Relaxed structures: W(110) on Ga2O3(0001) (corundum structure)

The metal film is strained to fit the substrate, and the learned potential PET-MAD placed it. DFT then relaxed the substrate's upper half and the film's two nearest planes, with the rest of the film rigid.

The interface (32 Ga, 48 O and 48 W atoms), relaxed in r2SCAN+rVV10:
128
Lattice="0 8.6161 0 -9.949 0 0 0 0 27.4116" pbc="T T F"
Ga -4.977 2.869 5.5
Ga -0.002 2.869 5.5
Ga -7.464 7.177 5.5
Ga -2.49 7.177 5.5
O -8.293 0.123 5.609
O -3.319 0.123 5.609
O -5.914 1.371 5.609
O -0.939 1.371 5.609
O -8.185 2.808 5.609
O -3.21 2.808 5.609
O -5.806 4.431 5.609
O -0.831 4.431 5.609
O -8.401 5.679 5.609
O -3.426 5.679 5.609
O -5.697 7.115 5.609
O -0.723 7.115 5.609
Ga -7.464 4.306 6.5
Ga -2.489 4.306 6.5
Ga -4.976 8.614 6.5
Ga -0.002 8.614 6.5
Ga -7.463 1.434 6.855
Ga -2.489 1.434 6.855
Ga -4.976 5.742 6.855
Ga -0.002 5.742 6.855
O -6.514 0.001 7.846
O -1.54 0.001 7.846
O -9.179 1.33 7.846
O -4.205 1.33 7.846
O -6.695 2.973 7.846
O -1.721 2.973 7.846
O -9.001 4.309 7.846
O -4.027 4.309 7.846
O -6.692 5.638 7.846
O -1.717 5.638 7.846
O -9.182 7.281 7.846
O -4.208 7.281 7.846
Ga -4.974 2.872 8.686
Ga 0 2.872 8.686
Ga -7.462 7.18 8.686
Ga -2.487 7.18 8.686
Ga -4.956 0.011 9.245
Ga -2.477 4.313 9.249
Ga -7.501 4.278 9.3
Ga -0.03 8.589 9.288
O -5.721 1.573 10.04
O -0.759 4.131 10.011
O -3.282 5.848 9.995
O -8.442 2.767 10.105
O -3.547 2.959 10.1
O -8.21 5.841 10.105
O -5.982 7.2 10.069
O -1.013 7.176 10.123
O -8.271 8.501 10.083
O -3.228 8.518 10.123
O -0.805 1.458 10.225
O -5.792 4.259 10.279
Ga -4.944 5.842 10.831
Ga -7.39 1.375 10.918
Ga -2.616 1.527 10.969
Ga -0.076 5.656 11.023
Ga -0.101 2.791 11.517
Ga -7.515 7.094 11.484
Ga -2.489 7.185 11.526
Ga -5.046 2.851 11.558
O -1.688 5.634 12.135
O -6.855 0.051 12.223
O -1.844 2.768 12.196
O -9.224 4.312 12.157
O -9.216 6.96 12.21
O -4.241 6.965 12.17
O -4.065 1.38 12.253
O -6.75 2.619 12.324
O -6.669 5.873 12.795
O -9.466 1.571 12.932
O -4.45 4.105 12.882
Ga -5.079 8.537 12.872
Ga -7.588 4.167 12.963
Ga -2.544 4.265 13.012
O -1.767 8.323 12.958
Ga -9.828 8.355 13.132
W -6.519 6.06 14.863
W -9.723 1.823 14.969
W -4.776 3.948 14.955
W -6.46 1.79 15.112
W -1.651 8.233 15.051
W -3.249 1.753 15.151
W -9.801 6.08 15.17
W -3.16 6.081 15.223
W -1.425 3.89 15.32
W -8.026 8.216 15.26
W -4.878 8.197 15.348
W -8.21 3.911 15.398
W -1.528 1.732 17.343
W -4.833 1.79 17.332
W -1.505 6.097 17.349
W -9.807 8.258 17.326
W -8.121 1.757 17.378
W -6.451 3.946 17.354
W -3.175 3.905 17.365
W -4.813 6.036 17.355
W -8.162 6.08 17.371
W -6.493 8.2 17.397
W -3.15 8.228 17.413
W -9.826 3.888 17.452
W -9.803 1.758 19.604
W -6.487 1.758 19.604
W -3.171 1.758 19.604
W -8.145 3.912 19.604
W -4.829 3.912 19.604
W -1.513 3.912 19.604
W -9.803 6.066 19.604
W -6.487 6.066 19.604
W -3.171 6.066 19.604
W -8.145 8.22 19.604
W -4.829 8.22 19.604
W -1.513 8.22 19.604
W -8.145 1.758 21.839
W -4.829 1.758 21.839
W -1.513 1.758 21.839
W -9.803 3.912 21.839
W -6.487 3.912 21.839
W -3.171 3.912 21.839
W -8.145 6.066 21.839
W -4.829 6.066 21.839
W -1.513 6.066 21.839
W -9.803 8.22 21.839
W -6.487 8.22 21.839
W -3.171 8.22 21.839

The substrate's slab alone (32 Ga and 48 O atoms), relaxed in r2SCAN+rVV10:
80
Lattice="0 8.6161 0 -9.949 0 0 0 0 27.4116" pbc="T T F"
Ga -4.977 2.869 5.5
Ga -0.002 2.869 5.5
Ga -7.464 7.177 5.5
Ga -2.49 7.177 5.5
O -8.293 0.123 5.609
O -3.319 0.123 5.609
O -5.914 1.371 5.609
O -0.939 1.371 5.609
O -8.185 2.808 5.609
O -3.21 2.808 5.609
O -5.806 4.431 5.609
O -0.831 4.431 5.609
O -8.401 5.679 5.609
O -3.426 5.679 5.609
O -5.697 7.115 5.609
O -0.723 7.115 5.609
Ga -7.464 4.306 6.499
Ga -2.489 4.306 6.499
Ga -4.976 8.614 6.499
Ga -0.002 8.614 6.499
Ga -7.463 1.434 6.855
Ga -2.489 1.434 6.855
Ga -4.976 5.742 6.855
Ga -0.002 5.742 6.855
O -6.514 0.001 7.846
O -1.54 0.001 7.846
O -9.179 1.33 7.846
O -4.205 1.33 7.846
O -6.695 2.973 7.846
O -1.721 2.973 7.846
O -9.001 4.309 7.846
O -4.027 4.309 7.846
O -6.692 5.638 7.846
O -1.717 5.638 7.846
O -9.182 7.281 7.846
O -4.208 7.281 7.846
Ga -4.974 2.872 8.686
Ga 0 2.872 8.686
Ga -7.462 7.18 8.686
Ga -2.487 7.18 8.686
Ga -4.974 0 9.24
Ga 0 0 9.24
Ga -7.462 4.308 9.24
Ga -2.487 4.308 9.24
O -5.744 1.537 10.103
O -0.769 1.537 10.103
O -8.409 2.873 10.102
O -3.435 2.873 10.102
O -5.746 4.205 10.102
O -0.771 4.205 10.102
O -8.231 5.845 10.103
O -3.256 5.845 10.103
O -5.922 7.181 10.102
O -0.947 7.181 10.102
O -8.233 8.513 10.102
O -3.259 8.513 10.102
Ga -7.462 1.436 11.093
Ga -2.487 1.436 11.093
Ga -4.975 5.744 11.093
Ga 0 5.744 11.093
Ga -4.975 2.872 11.454
Ga 0 2.872 11.454
Ga -7.462 7.179 11.454
Ga -2.488 7.179 11.454
O -6.742 0.063 12.338
O -1.768 0.063 12.338
O -9.011 1.498 12.338
O -4.037 1.498 12.338
O -6.633 2.745 12.338
O -1.659 2.745 12.338
O -9.229 4.371 12.338
O -4.255 4.371 12.338
O -6.524 5.806 12.338
O -1.549 5.806 12.338
O -9.121 7.054 12.338
O -4.146 7.054 12.338
Ga -4.975 -0.001 12.436
Ga 0 -0.001 12.436
Ga -7.462 4.307 12.436
Ga -2.488 4.307 12.436

The strained film alone (48 W atoms), relaxed in r2SCAN+rVV10:
48
Lattice="0 8.6161 0 -9.949 0 0 0 0 27.4116" pbc="T T F"
W -9.743 2.126 14.836
W -6.427 2.126 14.836
W -3.111 2.126 14.836
W -8.085 4.28 14.836
W -4.769 4.28 14.836
W -1.453 4.28 14.836
W -9.743 6.434 14.836
W -6.427 6.434 14.836
W -3.111 6.434 14.836
W -8.085 8.588 14.836
W -4.769 8.588 14.836
W -1.453 8.588 14.836
W -8.099 2.129 16.994
W -4.783 2.129 16.994
W -1.467 2.129 16.994
W -9.758 4.283 16.994
W -6.441 4.283 16.994
W -3.125 4.283 16.994
W -8.099 6.437 16.994
W -4.783 6.437 16.994
W -1.467 6.437 16.994
W -9.758 8.591 16.994
W -6.441 8.591 16.994
W -3.125 8.591 16.994
W -9.758 2.13 19.227
W -6.442 2.13 19.227
W -3.126 2.13 19.227
W -8.1 4.284 19.227
W -4.784 4.284 19.227
W -1.468 4.284 19.227
W -9.758 6.438 19.227
W -6.442 6.438 19.227
W -3.126 6.438 19.227
W -8.1 8.592 19.227
W -4.784 8.592 19.227
W -1.468 8.592 19.227
W -8.1 2.13 21.463
W -4.784 2.13 21.463
W -1.468 2.13 21.463
W -9.758 4.284 21.463
W -6.442 4.284 21.463
W -3.126 4.284 21.463
W -8.1 6.438 21.463
W -4.784 6.438 21.463
W -1.468 6.438 21.463
W -9.758 8.592 21.463
W -6.442 8.592 21.463
W -3.126 8.592 21.463
